Relaxed structures from a DFT study of the gas-phase reaction CH3CH2OH + cyclo[CH2SiH2CH2SiH2] → CH3CH2OSiH2CH2SiH2CH3; second reactant: a molecular model of a carbosilane ring of two Si, surface modeled: a low-k organosilicate

They can include metastable forms and fragments. Learned potentials proposed many of the starting structures.

A free molecule (4 C, 14 H, 1 O and 2 Si atoms, singlet), relaxed in ωB97X-D3(BJ):
21
pbc="F F F"
C -2.779 -1.077 0.108
H -2.224 -1.754 0.776
H -3.691 -1.593 -0.232
H -3.076 -0.189 0.686
C -1.919 -0.677 -1.076
H -1.63 -1.57 -1.661
H -2.483 -0.009 -1.755
O -0.752 -0.01 -0.609
Si 0.446 0.463 -1.641
H -0.108 1.425 -2.639
H 0.952 -0.72 -2.395
C 1.795 1.201 -0.612
H 2.689 1.314 -1.249
H 1.506 2.206 -0.266
Si 2.22 0.135 0.872
H 3.592 0.476 1.349
H 2.247 -1.295 0.448
C 0.995 0.378 2.259
H 0.994 1.427 2.597
H -0.018 0.126 1.914
H 1.244 -0.256 3.124
